Relaxed crystal structures

Mo2SeS3 (P3m1), relaxed in vdW-DF3-opt2:
{"group": "P3m1", "cell": {"a": 3.196, "c": 12.456}, "sites": [["Mo", "1a", 0, 0, 0], ["Mo", "1b", "1/3", "2/3", 0.4898], ["Se", "1a", 0, 0, 0.6282], ["S", "1a", 0, 0, 0.3657], ["S", "1b", "1/3", "2/3", 0.1252], ["S", "1b", "1/3", "2/3", 0.875]]}

ZnMoS4 (I-4), relaxed in vdW-DF3-opt2:
{"group": "I-4", "cell": {"a": 5.28, "c": 9.986}, "sites": [["Mo", "2a", 0, 0, 0], ["Zn", "2c", 0, 0.5, 0.25], ["S", "8g", 0.2584, 0.2314, 0.1228]]}

BaMoS4 (I41/a), relaxed in vdW-DF3-opt2:
{"group": "I4_1/a", "origin": 2, "cell": {"a": 6.4, "c": 16.2}, "sites": [["Mo", "4a", 0, 0.25, 0.125], ["Ba", "4b", 0, 0.25, 0.625], ["S", "16f", 0.1078, -0.0097, 0.2026]]}

CaMoS4 (C2/m), relaxed in vdW-DF3-opt2:
{"group": "C2/m", "cell": {"a": 11.576, "b": 8.612, "c": 6.283, "beta": 92.81}, "sites": [["Ca", "4g", 0, 0.2501, 0], ["Mo", "4i", 0.2937, 0, 0.1985], ["S", "8j", 0.1363, 0.2937, 0.6437], ["S", "4i", 0.1013, 0, 0.2288], ["S", "4i", 0.3479, 0, 0.8662]]}

K2Mo3S13 (P31m), relaxed in vdW-DF3-opt2:
{"group": "P31m", "cell": {"a": 9.948, "c": 5.619}, "sites": [["K", "2b", "1/3", "2/3", 0.545], ["Mo", "3c", 0.158, 0, 0.4582], ["S", "1a", 0, 0, 0.7749], ["S", "3c", 0.7124, 0, 0.4907], ["S", "3c", 0.8064, 0, 0.1647], ["S", "3c", 0.3614, 0, 0.7042], ["S", "3c", 0.3957, 0, 0.3357]]}

Ga3Mo2S7 (P-6), relaxed in vdW-DF3-opt2:
{"group": "P-6", "cell": {"a": 6.294, "c": 14.377}, "sites": [["Mo", "1a", 0, 0, 0], ["Mo", "3j", 0.5016, 0.0003, 0], ["S", "2i", "2/3", "1/3", 0.1099], ["S", "6l", 0.1647, 0.3335, 0.1093], ["Ga", "6l", 0.3328, -0.0005, 0.4146], ["S", "6l", 0.6666, 0.001, 0.3396]]}

BaMoS4 (C2/m), relaxed in vdW-DF3-opt2:
{"group": "C2/m", "cell": {"a": 11.103, "b": 10.129, "c": 5.946, "beta": 102.9}, "sites": [["Ba", "4g", 0, 0.2662, 0], ["Mo", "4i", 0.2766, 0, 0.2573], ["S", "8j", 0.1419, 0.3179, 0.5797], ["S", "4i", 0.0798, 0, 0.2781], ["S", "4i", 0.2941, 0, 0.8952]]}

MgMoS4 (C2/m), relaxed in vdW-DF3-opt2:
{"group": "C2/m", "cell": {"a": 11.521, "b": 7.725, "c": 6.293, "beta": 91.25}, "sites": [["Mg", "4g", 0, 0.2476, 0], ["Mo", "4i", 0.3041, 0, 0.1755], ["S", "8j", 0.1322, 0.2688, 0.6638], ["S", "4i", 0.1089, 0, 0.1914], ["S", "4i", 0.3653, 0, 0.8445]]}

SrMoS4 (C2/m), relaxed in vdW-DF3-opt2:
{"group": "C2/m", "cell": {"a": 11.153, "b": 9.438, "c": 6.151, "beta": 96.37}, "sites": [["Sr", "4g", 0, 0.2554, 0], ["Mo", "4i", 0.2852, 0, 0.2263], ["S", "8j", 0.14, 0.3094, 0.6131], ["S", "4i", 0.0877, 0, 0.2592], ["S", "4i", 0.3252, 0, 0.8822]]}

CaMoS4 (C2/m), relaxed in r2SCAN:
{"group": "C2/m", "cell": {"a": 11.947, "b": 8.691, "c": 6.531, "beta": 92.45}, "sites": [["Ca", "4g", 0, 0.2498, 0], ["Mo", "4i", 0.2963, 0, 0.1891], ["S", "8j", 0.1366, 0.2965, 0.6597], ["S", "4i", 0.1096, 0, 0.2042], ["S", "4i", 0.3532, 0, 0.873]]}

MgMoS4 (P-42m), relaxed in vdW-DF3-opt2:
{"group": "P-42m", "cell": {"a": 5.318, "c": 5.379}, "sites": [["Mo", "1a", 0, 0, 0], ["Mg", "1d", 0.5, 0.5, 0], ["S", "4n", 0.2291, 0.2291, 0.2544]]}
